Relaxed structures from a DFT study of interstitial Zr in Zr3Al (Pm-3m)

They can include metastable forms and reference structures, such as a clean host or a free molecule. Learned potentials proposed many of the starting structures, and made any amorphous part.

A periodic cell (27 Al and 82 Zr atoms), relaxed in r2SCAN:
109
Lattice="13.1323 0 0 0 13.1323 0 0 0 13.1323" pbc="T T T"
Al 8.728 0.014 0.013
Al 8.728 8.739 0.013
Zr 6.402 4.377 1.89
Zr 11.061 4.377 1.982
Zr 4.305 2.113 2.112
Zr 13.13 2.151 2.149
Zr 4.305 6.64 2.112
Zr 13.13 6.603 2.149
Zr 2.146 8.791 2.149
Zr 2.146 13.094 2.149
Zr 2.13 4.377 2.154
Zr 6.548 8.789 2.154
Zr 10.9 8.766 2.172
Zr 4.334 10.943 2.161
Zr 8.733 10.943 2.19
Zr 13.093 10.943 2.159
Zr 6.548 13.096 2.154
Zr 10.9 13.12 2.172
Zr 8.719 2.328 2.326
Zr 8.719 6.426 2.326
Zr 6.402 1.892 4.375
Zr 11.061 1.984 4.375
Zr 2.13 2.155 4.375
Zr 4.437 4.377 4.375
Al 7.373 4.377 4.375
Al 9.755 4.377 4.375
Al 13.085 4.377 4.375
Zr 2.13 6.598 4.375
Zr 11.061 6.77 4.375
Zr 6.402 6.862 4.375
Al 0.008 8.812 4.375
Al 4.278 8.813 4.375
Al 8.734 8.767 4.375
Zr 2.149 10.943 4.375
Zr 6.512 10.943 4.375
Zr 10.927 10.943 4.375
Al 0.008 13.073 4.375
Al 4.278 13.073 4.375
Al 8.734 13.119 4.375
Zr 8.719 2.328 6.424
Zr 8.719 6.426 6.425
Zr 4.305 2.113 6.639
Zr 13.13 2.151 6.601
Zr 2.13 4.377 6.597
Zr 4.305 6.64 6.639
Zr 13.13 6.603 6.601
Zr 2.146 8.791 6.601
Zr 6.548 8.789 6.597
Zr 10.901 8.766 6.579
Zr 4.334 10.943 6.59
Zr 8.733 10.943 6.56
Zr 13.093 10.943 6.592
Zr 2.146 13.094 6.601
Zr 6.548 13.096 6.597
Zr 10.901 13.12 6.579
Zr 11.061 4.377 6.768
Zr 6.402 4.377 6.86
Al 8.728 0.014 8.738
Al 8.728 8.739 8.738
Zr 2.146 2.151 8.79
Zr 6.548 2.155 8.788
Zr 10.901 2.173 8.764
Al 0.008 4.377 8.811
Al 4.278 4.377 8.812
Al 8.734 4.377 8.765
Zr 2.146 6.603 8.79
Zr 6.548 6.598 8.788
Zr 10.9 6.58 8.764
Al 4.346 8.781 8.78
Al 13.085 8.771 8.77
Zr 2.145 10.943 8.782
Zr 6.559 10.943 8.762
Zr 10.889 10.943 8.755
Al 4.346 13.104 8.78
Al 13.085 13.114 8.77
Zr 4.334 2.162 10.941
Zr 8.733 2.192 10.941
Zr 13.093 2.16 10.941
Zr 2.149 4.377 10.941
Zr 6.512 4.377 10.941
Zr 10.927 4.377 10.941
Zr 4.334 6.591 10.941
Zr 8.733 6.562 10.941
Zr 13.093 6.593 10.941
Zr 2.145 8.784 10.941
Zr 6.559 8.764 10.941
Zr 10.889 8.757 10.941
Zr 4.365 10.943 10.941
Zr 8.73 10.943 10.941
Zr 13.067 10.943 10.941
Zr 2.145 13.102 10.941
Zr 6.559 13.122 10.941
Zr 10.889 13.129 10.941
Zr 2.146 2.151 13.093
Zr 6.548 2.155 13.095
Zr 10.9 2.173 13.119
Al 0.008 4.377 13.072
Al 4.278 4.377 13.071
Al 8.734 4.377 13.118
Zr 2.146 6.603 13.093
Zr 6.548 6.598 13.095
Zr 10.9 6.58 13.119
Al 4.346 8.781 13.103
Al 13.085 8.771 13.113
Zr 2.145 10.943 13.101
Zr 6.559 10.943 13.121
Zr 10.889 10.943 13.128
Al 4.346 13.104 13.103
Al 13.085 13.114 13.113

A periodic cell (27 Al and 82 Zr atoms), relaxed in r2SCAN:
109
Lattice="13.1323 0 0 0 13.1323 0 0 0 13.1323" pbc="T T T"
Al 8.769 0.004 0.003
Zr 10.927 2.179 0.032
Al 4.417 4.415 -0.001
Zr 2.183 6.555 0.032
Al 13.13 8.73 0.001
Al 0 4.278 0.098
Zr 0.752 1.552 1.55
Zr 10.646 4.643 2.134
Zr 10.927 0.033 2.178
Zr 4.372 2.182 2.182
Zr 8.761 2.196 2.195
Zr 2.205 4.345 2.198
Zr 6.56 4.38 2.195
Zr 0.011 6.582 2.22
Zr 4.385 6.576 2.191
Zr 8.67 6.63 2.201
Zr 10.943 8.723 2.199
Zr 2.19 8.788 2.178
Zr 6.566 8.755 2.188
Zr 4.462 10.881 2.175
Zr 8.748 10.934 2.186
Zr 13.121 10.928 2.156
Zr 2.487 12.868 2.242
Zr 6.572 13.13 2.182
Zr 12.378 2.826 2.825
Al 0 0.099 4.277
Zr 2.205 2.199 4.344
Zr 10.949 10.956 4.345
Al 4.417 0 4.414
Zr 6.56 2.195 4.379
Al 4.364 4.374 4.373
Al 8.681 4.429 4.428
Zr 2.228 6.614 4.389
Zr 6.522 6.568 4.402
Zr 10.941 6.639 4.429
Al 0.002 8.781 4.375
Al 4.389 8.76 4.39
Al 8.752 8.767 4.392
Zr 2.192 10.914 4.414
Zr 6.592 10.936 4.399
Al 8.716 13.095 4.377
Zr 10.645 2.135 4.642
Al 0.106 4.621 4.62
Zr 2.183 0.033 6.554
Zr 0.011 2.221 6.581
Zr 4.384 2.192 6.575
Zr 8.67 2.202 6.629
Zr 2.228 4.39 6.614
Zr 6.522 4.402 6.567
Zr 10.941 4.43 6.638
Zr 0.001 6.629 6.628
Zr 4.381 6.575 6.574
Zr 8.752 6.593 6.592
Zr 2.197 8.761 6.571
Zr 6.572 8.758 6.581
Zr 10.938 8.783 6.565
Zr 4.378 10.942 6.582
Zr 8.754 10.928 6.568
Zr 0 10.956 6.554
Zr 6.54 13.111 6.574
Zr 10.941 13.096 6.596
Al 13.13 0.002 8.729
Zr 10.943 2.2 8.722
Zr 2.195 10.945 8.726
Zr 10.936 10.938 8.749
Al 4.381 13.118 8.743
Al 8.743 13.12 8.75
Zr 2.19 2.179 8.787
Zr 6.566 2.189 8.754
Al 0.002 4.376 8.78
Al 4.389 4.39 8.759
Al 8.752 4.393 8.766
Zr 2.197 6.572 8.76
Zr 6.572 6.581 8.758
Zr 10.938 6.565 8.783
Al 0 8.755 8.754
Al 4.381 8.754 8.753
Al 8.751 8.756 8.755
Zr 6.561 10.929 8.751
Zr 4.462 2.176 10.88
Zr 8.748 2.186 10.934
Zr 13.121 2.157 10.928
Zr 2.192 4.415 10.913
Zr 6.592 4.4 10.935
Zr 4.379 6.583 10.941
Zr 8.754 6.569 10.927
Zr 2.195 8.727 10.944
Zr 10.936 8.749 10.937
Zr 6.561 8.752 10.928
Zr -0.001 10.881 10.88
Zr 4.38 10.918 10.917
Zr 8.751 10.935 10.934
Zr 2.191 13.081 10.871
Zr 6.61 13.108 10.942
Zr 10.905 13.12 10.895
Zr 10.949 4.345 10.955
Zr 0 6.554 10.955
Zr 2.488 2.243 12.867
Al 13.026 12.889 12.888
Zr 6.573 2.183 13.13
Al 8.716 4.378 13.095
Zr 6.541 6.575 13.11
Zr 10.941 6.597 13.095
Al 4.381 8.744 13.117
Al 8.743 8.751 13.119
Zr 2.191 10.871 13.08
Zr 6.61 10.943 13.107
Zr 10.905 10.895 13.119
Al 4.452 13.082 13.081

A periodic cell (27 Al and 82 Zr atoms), relaxed in r2SCAN:
109
Lattice="13.1323 0 0 0 13.1323 0 0 0 13.1323" pbc="T T T"
Al 4.433 0.135 0.014
Al 8.699 0.135 0.014
Zr 2.217 2.287 0.014
Zr 6.566 2.265 0.014
Zr 10.914 2.287 0.014
Al 4.437 4.404 0.014
Al 8.694 4.404 0.014
Al 0 4.477 0.014
Zr 2.407 6.488 0.014
Zr 10.725 6.488 0.014
Zr 6.566 6.62 0.014
Al -0.001 7.754 0.014
Al 4.391 8.814 0.014
Al 8.74 8.814 0.014
Al -0.001 10.142 0.014
Zr 6.566 11.035 0.014
Zr 2.478 11.141 0.014
Zr 10.653 11.141 0.014
Zr 0 13.1 0.014
Zr 2.048 8.822 2.062
Zr 11.084 8.822 2.062
Zr 6.566 0.08 2.228
Zr 0 2.287 2.232
Zr 4.414 2.268 2.24
Zr 8.718 2.268 2.24
Zr 2.227 4.421 2.241
Zr 10.905 4.421 2.241
Zr 6.566 4.451 2.231
Zr 4.392 6.647 2.22
Zr 8.739 6.647 2.22
Zr 6.566 8.817 2.2
Zr 4.41 11 2.235
Zr 8.721 11 2.235
Zr 2.261 0.111 2.276
Zr 10.87 0.111 2.276
Zr 0 6.488 2.422
Zr 0 11.141 2.493
Al 0 0.135 4.448
Al 4.404 0.068 4.418
Al 8.728 0.068 4.418
Zr 2.225 2.268 4.428
Zr 6.566 2.268 4.421
Zr 10.906 2.268 4.428
Al 4.394 4.461 4.409
Al 8.737 4.461 4.409
Zr 2.205 6.647 4.407
Zr 10.926 6.647 4.407
Zr 6.566 6.658 4.394
Al 0 8.814 4.406
Al 4.362 8.82 4.377
Al 8.769 8.82 4.377
Zr 2.22 11 4.425
Zr 6.566 10.989 4.401
Zr 10.911 11 4.425
Al 0 4.404 4.452
Zr 6.566 0.049 6.58
Zr 2.213 0.08 6.581
Zr 10.918 0.08 6.581
Zr 0 2.265 6.581
Zr 4.407 2.268 6.58
Zr 8.725 2.268 6.58
Zr 2.216 4.451 6.581
Zr 6.566 4.48 6.581
Zr 10.915 4.451 6.581
Zr 0 6.62 6.581
Zr 4.38 6.658 6.581
Zr 8.752 6.658 6.58
Zr 2.185 8.817 6.581
Zr 6.566 8.817 6.581
Zr 10.947 8.817 6.581
Zr 0 11.035 6.581
Zr 4.387 10.989 6.581
Zr 8.745 10.989 6.581
Al 0 0.135 8.713
Al 4.404 0.068 8.743
Al 8.728 0.068 8.743
Zr 2.225 2.268 8.733
Zr 6.566 2.268 8.74
Zr 10.906 2.268 8.733
Al 0 4.404 8.709
Zr 2.22 11 8.736
Zr 10.911 11 8.736
Al 4.394 4.461 8.752
Al 8.737 4.461 8.752
Zr 2.205 6.647 8.754
Zr 10.926 6.647 8.754
Zr 6.566 6.658 8.767
Al 0 8.814 8.755
Al 4.362 8.82 8.784
Al 8.769 8.82 8.784
Zr 6.566 10.989 8.76
Zr 0 6.488 10.739
Zr -0.001 11.141 10.668
Zr 2.261 0.111 10.885
Zr 6.566 0.08 10.933
Zr 10.87 0.111 10.885
Zr 0 2.287 10.929
Zr 4.413 2.268 10.921
Zr 8.718 2.268 10.921
Zr 2.227 4.421 10.92
Zr 10.905 4.421 10.92
Zr 6.566 4.451 10.93
Zr 4.392 6.647 10.941
Zr 8.739 6.647 10.941
Zr 4.41 11 10.926
Zr 8.721 11 10.926
Zr 6.566 8.817 10.961
Zr 2.048 8.822 11.099
Zr 11.084 8.822 11.099

A periodic cell (32 Al and 96 Zr atoms), relaxed in r2SCAN:
128
Lattice="8.7549 8.7549 8.7549 8.7549 -8.7549 -8.7549 -8.7549 8.7549 -8.7549" pbc="T T T"
Zr 2.189 -2.189 -13.132
Al 0 0 -13.132
Zr -2.189 2.189 -13.132
Zr 2.189 2.189 -13.132
Zr 4.377 -2.189 -10.944
Zr 2.189 0 -10.944
Zr 0 2.189 -10.944
Zr 4.377 2.189 -10.944
Zr -2.189 4.377 -10.944
Zr 2.189 4.377 -10.944
Zr 6.566 -6.566 -8.755
Al 4.377 -4.377 -8.755
Zr 2.189 -2.189 -8.755
Zr 6.566 -2.189 -8.755
Al 0 0 -8.755
Al 4.377 0 -8.755
Zr -2.189 2.189 -8.755
Zr 2.189 2.189 -8.755
Zr 6.566 2.189 -8.755
Al -4.377 4.377 -8.755
Al 0 4.377 -8.755
Al 4.377 4.377 -8.755
Zr -6.566 6.566 -8.755
Zr -2.189 6.566 -8.755
Zr 2.189 6.566 -8.755
Zr 6.566 6.566 -8.755
Zr 8.755 -6.566 -6.566
Zr 6.566 -4.377 -6.566
Zr 4.377 -2.189 -6.566
Zr 8.755 -2.189 -6.566
Zr 2.189 0 -6.566
Zr 6.566 0 -6.566
Zr 0 2.189 -6.566
Zr 4.377 2.189 -6.566
Zr 8.755 2.189 -6.566
Zr -2.189 4.377 -6.566
Zr 2.189 4.377 -6.566
Zr 6.566 4.377 -6.566
Zr -4.377 6.566 -6.566
Zr 0 6.566 -6.566
Zr 4.377 6.566 -6.566
Zr 8.755 6.566 -6.566
Zr -6.566 8.755 -6.566
Zr -2.189 8.755 -6.566
Zr 2.189 8.755 -6.566
Zr 6.566 8.755 -6.566
Al 4.377 -4.377 -4.377
Al 8.755 -4.377 -4.377
Zr 2.189 -2.189 -4.377
Zr 6.566 -2.189 -4.377
Zr 10.944 -2.189 -4.377
Al 0 0 -4.377
Al 4.377 0 -4.377
Al 8.755 0 -4.377
Zr -2.189 2.189 -4.377
Zr 2.189 2.189 -4.377
Zr 6.566 2.189 -4.377
Zr 10.944 2.189 -4.377
Al -4.377 4.377 -4.377
Al 0 4.377 -4.377
Al 4.377 4.377 -4.377
Al 8.755 4.377 -4.377
Zr -2.189 6.566 -4.377
Zr 2.189 6.566 -4.377
Zr 6.566 6.566 -4.377
Al -4.377 8.755 -4.377
Al 0 8.755 -4.377
Al 4.377 8.755 -4.377
Zr -2.189 10.944 -4.377
Zr 2.189 10.944 -4.377
Zr 4.377 -2.189 -2.189
Zr 8.755 -2.189 -2.189
Zr 13.132 -2.189 -2.189
Zr 2.189 0 -2.189
Zr 6.566 0 -2.189
Zr 10.944 0 -2.189
Zr 0 2.189 -2.189
Zr 4.377 2.189 -2.189
Zr 8.755 2.189 -2.189
Zr 13.132 2.189 -2.189
Zr -2.189 4.377 -2.189
Zr 2.189 4.377 -2.189
Zr 6.566 4.377 -2.189
Zr 10.944 4.377 -2.189
Zr 0 6.566 -2.189
Zr 4.377 6.566 -2.189
Zr 8.755 6.566 -2.189
Zr -2.189 8.755 -2.189
Zr 2.189 8.755 -2.189
Zr 6.566 8.755 -2.189
Zr 0 10.944 -2.189
Zr 4.377 10.944 -2.189
Zr -2.189 13.132 -2.189
Zr 2.189 13.132 -2.189
Al 0 0 0
Al 4.377 0 0
Al 8.755 0 0
Al 13.132 0 0
Zr 2.189 2.189 0
Zr 6.566 2.189 0
Zr 10.944 2.189 0
Al 0 4.377 0
Al 4.377 4.377 0
Al 8.755 4.377 0
Zr 2.189 6.566 0
Zr 6.566 6.566 0
Al 0 8.755 0
Al 4.377 8.755 0
Zr 2.189 10.944 0
Al 0 13.132 0
Zr 4.377 2.189 2.189
Zr 8.755 2.189 2.189
Zr 13.132 2.189 2.189
Zr 2.189 4.377 2.189
Zr 6.566 4.377 2.189
Zr 10.944 4.377 2.189
Zr 4.377 6.566 2.189
Zr 8.755 6.566 2.189
Zr 2.189 8.755 2.189
Zr 6.566 8.755 2.189
Zr 4.377 10.944 2.189
Zr 2.189 13.132 2.189
Al 4.377 4.377 4.377
Al 8.755 4.377 4.377
Zr 6.566 6.566 4.377
Al 4.377 8.755 4.377
Zr 8.755 6.566 6.566
Zr 6.566 8.755 6.566

A periodic cell (32 Al and 97 Zr atoms), relaxed in r2SCAN:
129
Lattice="8.7549 8.7549 8.7549 8.7549 -8.7549 -8.7549 -8.7549 8.7549 -8.7549" pbc="T T T"
Zr 2.076 0 -15.224
Zr 2.186 2.191 -13.09
Al 0.007 4.37 -13.129
Al 4.377 4.387 -13.1
Zr -4.378 6.167 -10.993
Zr 6.554 -4.369 -10.92
Zr 4.377 -2.177 -10.925
Zr 2.2 0 -10.925
Zr 6.554 0 -10.925
Zr 0.008 2.177 -10.92
Zr 4.377 2.177 -10.925
Zr -2.145 4.296 -10.934
Zr 2.2 4.369 -10.92
Zr 6.554 4.369 -10.92
Zr 0.081 6.522 -10.934
Zr 4.377 6.562 -10.936
Zr -6.565 6.567 -8.819
Zr -2.191 6.567 -8.819
Al 4.377 -4.369 -8.737
Al 8.751 -4.375 -8.739
Zr 2.192 -2.184 -8.742
Zr 6.561 -2.184 -8.742
Al 0.008 0 -8.737
Al 4.377 0 -8.729
Al 8.745 0 -8.737
Zr 2.192 2.184 -8.742
Zr 6.561 2.184 -8.742
Al 0.002 4.374 -8.739
Al 4.377 4.369 -8.737
Al 8.751 4.374 -8.739
Zr 2.226 6.561 -8.727
Zr 6.528 6.561 -8.727
Al 0.034 8.755 -8.717
Al 4.377 8.755 -8.749
Al 8.72 8.755 -8.717
Zr -4.378 8.755 -8.246
Zr 8.754 -6.553 -6.568
Zr 6.579 -4.371 -6.558
Zr 10.93 -4.377 -6.568
Zr 4.377 -2.195 -6.551
Zr 8.748 -2.202 -6.558
Zr 2.182 0 -6.551
Zr 6.572 0 -6.551
Zr 10.951 0 -6.556
Zr 0.006 2.202 -6.558
Zr 4.377 2.195 -6.551
Zr 8.748 2.202 -6.558
Zr -2.176 4.377 -6.568
Zr 2.175 4.371 -6.558
Zr 6.579 4.371 -6.558
Zr 10.93 4.377 -6.568
Zr -0.001 6.553 -6.568
Zr 4.377 6.574 -6.556
Zr 8.754 6.553 -6.568
Zr 2.188 8.755 -6.558
Zr 6.566 8.755 -6.558
Zr 4.377 10.936 -6.556
Zr -4.378 6.454 -6.469
Zr -2.078 8.755 -6.469
Al 4.377 0 -4.536
Zr 10.977 -2.196 -4.386
Al 8.823 0 -4.422
Al 13.132 0 -4.368
Zr 10.977 2.196 -4.386
Al -0.008 4.385 -4.374
Al 4.377 4.446 -4.422
Al 8.762 4.385 -4.374
Zr 2.181 6.6 -4.386
Zr 6.572 6.6 -4.386
Al -4.378 8.755 -4.425
Al 4.377 8.755 -4.368
Zr 2.181 10.91 -4.386
Zr 6.572 10.91 -4.386
Al -0.008 13.125 -4.374
Al 4.377 13.064 -4.422
Zr 6.577 -2.2 -4.324
Zr 2.177 2.2 -4.324
Zr 6.577 2.2 -4.324
Al 13.132 4.367 -4.345
Zr -2.187 6.564 -4.335
Zr 10.941 6.564 -4.335
Al 0.009 8.755 -4.345
Al 8.744 8.755 -4.345
Zr -2.187 10.945 -4.335
Zr 1.789 0 -2.239
Zr 6.964 0 -2.238
Zr 10.952 0 -2.186
Zr 15.311 0 -2.186
Zr -0.082 2.233 -2.179
Zr 8.836 2.233 -2.179
Zr 13.132 2.193 -2.181
Zr 4.377 2.587 -2.239
Zr 10.955 4.386 -2.165
Zr 2.144 4.459 -2.179
Zr 6.61 4.459 -2.179
Zr -0.009 6.578 -2.165
Zr 4.377 6.575 -2.186
Zr 8.763 6.578 -2.165
Zr 2.184 8.755 -2.181
Zr 6.57 8.755 -2.181
Zr -0.009 10.932 -2.165
Zr 4.377 10.934 -2.186
Zr 2.144 13.051 -2.179
Zr -0.082 15.277 -2.179
Al 4.377 0 -2.069
Zr 2.19 2.187 -0.064
Zr 6.564 2.187 -0.064
Zr 10.981 2.194 0.028
Zr 15.283 2.194 0.028
Al 4.377 4.412 0.038
Al 8.757 4.38 0.016
Zr 2.183 6.604 0.028
Zr 6.571 6.604 0.028
Al 4.377 8.755 0.006
Zr 2.183 10.906 0.028
Zr 6.571 10.906 0.028
Al 4.377 13.098 0.038
Zr 8.754 2.202 2.187
Zr 6.579 4.377 2.187
Zr 10.93 4.384 2.197
Zr 4.377 6.566 2.197
Zr 8.761 6.553 2.197
Zr 6.558 8.755 2.199
Zr 4.377 10.944 2.197
Zr 4.377 2.3 2.285
Al 8.686 8.755 4.333
Zr 6.532 6.559 4.369
Zr 10.932 6.555 4.431
Zr 6.532 10.95 4.369

A periodic cell (32 Al and 97 Zr atoms), relaxed in r2SCAN:
129
Lattice="8.7549 8.7549 8.7549 8.7549 -8.7549 -8.7549 -8.7549 8.7549 -8.7549" pbc="T T T"
Zr 2.104 2.089 -13.235
Zr 4.371 1.849 -11.161
Zr 1.863 4.358 -11.161
Zr 4.371 -2.204 -11.024
Zr 2.158 -0.063 -10.997
Zr -0.047 2.144 -10.997
Zr -2.189 4.357 -11.024
Al 4.372 4.356 -10.33
Zr 2.309 2.294 -8.859
Zr 6.433 2.295 -8.859
Zr 2.309 6.419 -8.858
Zr 6.433 6.419 -8.859
Zr 6.54 -2.227 -8.808
Al 0.027 0.013 -8.811
Al 4.372 -0.015 -8.807
Al 0 4.357 -8.807
Zr -2.212 6.525 -8.808
Al 4.371 4.357 -7.979
Zr 8.712 -6.621 -6.65
Zr 8.711 -2.176 -6.65
Zr -6.606 8.697 -6.65
Zr 6.532 -4.398 -6.631
Zr 4.372 -2.186 -6.615
Zr 2.192 0.007 -6.634
Zr 6.551 0.007 -6.634
Zr 0.021 2.177 -6.634
Zr 8.722 2.177 -6.634
Zr -2.171 4.357 -6.615
Zr -4.383 6.517 -6.63
Zr 0.021 6.537 -6.634
Zr 8.722 6.536 -6.634
Zr -2.161 8.697 -6.65
Zr 2.192 8.707 -6.634
Zr 6.551 8.707 -6.634
Zr 4.372 2.055 -6.469
Zr 2.07 4.356 -6.468
Zr 6.673 4.357 -6.469
Zr 4.372 6.659 -6.468
Al 8.675 -4.398 -4.518
Zr 10.859 -2.13 -4.481
Al -4.383 8.66 -4.518
Zr -2.116 10.844 -4.48
Zr 2.205 -2.196 -4.446
Zr 6.538 -2.196 -4.446
Al 0.018 0.003 -4.44
Al 4.372 -0.043 -4.385
Al 8.725 0.003 -4.44
Zr -2.181 2.19 -4.446
Zr 2.172 2.157 -4.365
Zr 6.571 2.157 -4.366
Zr 10.924 2.19 -4.446
Al -0.029 4.357 -4.385
Al 4.371 4.357 -4.404
Al 8.772 4.357 -4.385
Zr -2.181 6.524 -4.446
Zr 10.924 6.524 -4.446
Zr 2.172 6.556 -4.366
Zr 6.571 6.556 -4.366
Al 0.018 8.71 -4.439
Al 8.725 8.71 -4.44
Al 4.372 8.757 -4.385
Zr 2.205 10.909 -4.446
Zr 6.538 10.91 -4.446
Zr 13.126 -1.89 -2.406
Zr -1.875 13.113 -2.406
Zr 13.126 2.163 -2.269
Zr 2.177 13.112 -2.269
Zr 4.371 -2.215 -2.242
Zr 8.707 -2.185 -2.242
Zr 2.18 -0.029 -2.216
Zr 6.564 -0.029 -2.216
Zr 10.913 0.021 -2.242
Zr -0.014 2.164 -2.216
Zr 4.372 2.172 -2.214
Zr 8.757 2.165 -2.216
Zr -2.2 4.357 -2.243
Zr 2.186 4.357 -2.214
Zr 6.557 4.357 -2.214
Zr 10.943 4.357 -2.242
Zr -0.014 6.549 -2.216
Zr 4.371 6.542 -2.214
Zr 8.757 6.549 -2.216
Zr -2.171 8.692 -2.242
Zr 2.179 8.742 -2.216
Zr 6.564 8.742 -2.216
Zr 0.036 10.899 -2.242
Zr 4.372 10.929 -2.242
Al 8.782 -0.054 -0.056
Al 4.372 -0.035 -0.053
Al 13.126 -0.027 -0.052
Zr 2.172 2.157 -0.052
Zr 6.571 2.157 -0.052
Zr 10.958 2.185 -0.053
Zr 15.295 2.185 -0.053
Al -0.02 4.357 -0.053
Al 8.763 4.357 -0.053
Al 13.126 4.357 -0.063
Zr 10.958 6.528 -0.053
Zr 2.172 6.556 -0.051
Zr 6.571 6.557 -0.052
Al 4.372 8.748 -0.053
Al -0.039 8.768 -0.056
Zr 2.2 10.943 -0.053
Zr 6.543 10.943 -0.053
Al -0.012 13.112 -0.052
Al 4.372 13.112 -0.063
Zr 2.2 15.28 -0.053
Al 4.371 4.357 -0.002
Zr 4.371 2.117 2.115
Zr 8.786 2.135 2.105
Zr 13.126 2.145 2.14
Zr 2.132 4.356 2.116
Zr 6.611 4.357 2.115
Zr 10.966 4.357 2.124
Zr 4.372 6.596 2.116
Zr 8.786 6.579 2.105
Zr 2.149 8.772 2.104
Zr 6.594 8.771 2.104
Zr 4.372 10.951 2.124
Zr 2.16 13.111 2.139
Al 8.823 4.357 4.236
Al 4.372 8.808 4.237
Zr 4.373 4.356 4.341
Al 13.126 4.357 4.316
Zr 6.64 6.624 4.275
Al 4.371 13.112 4.316
Zr 8.791 6.57 6.513
Zr 6.584 8.776 6.513
Al 8.716 8.701 8.699

A periodic cell (32 Al and 97 Zr atoms), relaxed in r2SCAN:
129
Lattice="8.7549 8.7549 8.7549 8.7549 -8.7549 -8.7549 -8.7549 8.7549 -8.7549" pbc="T T T"
Zr 2.172 0.037 -15.331
Zr 2.199 -2.168 -13.167
Zr 1.886 2.143 -12.883
Zr 4.377 -2.166 -10.965
Zr 2.178 -0.023 -10.918
Zr -0.086 2.185 -10.878
Zr 4.383 2.224 -10.941
Zr -2.231 4.375 -10.948
Zr 2.196 4.418 -10.885
Al 4.376 -4.367 -8.764
Al 8.707 -4.373 -8.791
Zr 2.197 -2.178 -8.753
Zr 6.529 -2.171 -8.784
Al 4.372 0.019 -8.775
Zr 2.184 2.197 -8.774
Zr 6.566 2.198 -8.751
Al -0.001 4.377 -8.754
Zr -2.197 6.509 -8.794
Zr 2.228 6.572 -8.751
Al 8.76 -8.744 -8.745
Al 4.391 4.382 -8.745
Al 8.754 4.368 -8.744
Zr 6.585 6.579 -8.732
Zr 8.744 -6.556 -6.557
Zr 6.546 -4.377 -6.576
Zr 10.64 -4.127 -6.613
Zr 4.374 -2.178 -6.575
Zr 8.669 -2.122 -6.571
Zr 2.187 0.011 -6.572
Zr 6.546 0.023 -6.572
Zr 10.938 -0.018 -6.559
Zr -0.001 2.195 -6.571
Zr 4.377 2.19 -6.566
Zr 8.754 2.185 -6.561
Zr -2.186 4.397 -6.573
Zr 2.207 4.356 -6.56
Zr 6.566 4.369 -6.56
Zr 0.084 6.501 -6.561
Zr -4.386 6.565 -6.6
Zr 4.378 6.558 -6.557
Zr 8.751 6.562 -6.57
Zr 2.207 8.757 -6.556
Zr 6.557 8.756 -6.563
Zr -1.888 8.507 -6.521
Al -4.378 8.858 -4.478
Zr 6.524 -2.192 -4.381
Al -0.001 0.012 -4.388
Al 4.362 -0.002 -4.387
Al 8.754 0.002 -4.378
Zr -2.189 2.196 -4.386
Zr 2.187 2.181 -4.381
Zr 6.569 2.183 -4.358
Zr 10.962 2.195 -4.4
Al -4.375 4.398 -4.395
Al 0.012 4.366 -4.364
Al 4.38 4.361 -4.357
Al 8.767 4.391 -4.39
Zr -2.18 6.542 -4.354
Zr 6.555 6.558 -4.379
Al 4.376 8.746 -4.367
Al 8.707 8.719 -4.374
Zr 2.196 10.942 -4.378
Zr 6.546 10.935 -4.378
Zr -2.173 10.955 -4.412
Al 8.672 -4.339 -4.34
Zr 10.951 -2.129 -4.338
Zr 2.224 6.551 -4.347
Al 0.046 8.752 -4.341
Al 13.242 -4.133 -4.134
Zr 4.35 -2.251 -2.252
Zr 8.839 2.194 -2.255
Zr 8.754 -2.188 -2.189
Zr 2.141 -0.012 -2.232
Zr 6.558 -0.038 -2.247
Zr 10.983 0.004 -2.184
Zr -0.004 2.186 -2.194
Zr 4.369 2.156 -2.191
Zr 13.133 2.199 -2.198
Zr 2.199 4.343 -2.169
Zr -2.2 4.377 -2.198
Zr 6.575 4.401 -2.214
Zr 10.979 4.408 -2.205
Zr 4.377 6.546 -2.167
Zr -0.002 6.567 -2.189
Zr 8.753 6.567 -2.189
Zr 6.529 8.727 -2.172
Zr -2.201 8.791 -2.208
Zr 2.197 8.758 -2.179
Zr 0.003 10.949 -2.184
Zr 4.374 10.935 -2.179
Zr 2.168 13.111 -2.2
Zr 13.159 -2.124 -2.125
Zr -2.143 13.146 -2.144
Al 4.266 -0.241 -0.242
Zr 6.867 2.235 -0.249
Al 8.836 -0.036 -0.037
Al 13.142 0.02 0.019
Zr 2.171 2.18 0.036
Zr 10.962 2.2 0.001
Zr 15.311 2.193 0.001
Al 8.801 4.415 -0.004
Zr 6.554 6.548 0.036
Zr 2.178 6.593 -0.024
Al 4.372 8.736 0.018
Al 8.741 8.743 0.013
Al -0.014 8.769 -0.013
Zr 2.187 10.938 0.01
Zr 6.546 10.939 0.022
Al 4.362 13.123 -0.003
Zr 2.141 15.278 -0.013
Al 4.376 4.277 0.102
Zr 5.12 1.552 1.551
Zr 8.763 2.181 2.18
Zr 13.131 2.19 2.189
Zr 6.582 4.343 2.199
Zr 10.951 4.378 2.186
Zr 4.383 6.57 2.223
Zr 8.758 6.572 2.193
Zr 6.566 8.759 2.197
Zr 4.377 10.945 2.189
Zr 2.187 13.13 2.18
Zr 3.635 2.829 2.828
Al 8.748 4.369 4.368
Al 13.12 4.36 4.359
Zr 6.612 6.611 4.39
Zr 10.923 6.556 4.355
Al 4.391 8.766 4.381
Zr 8.754 6.567 6.567
Zr 6.585 8.779 6.578
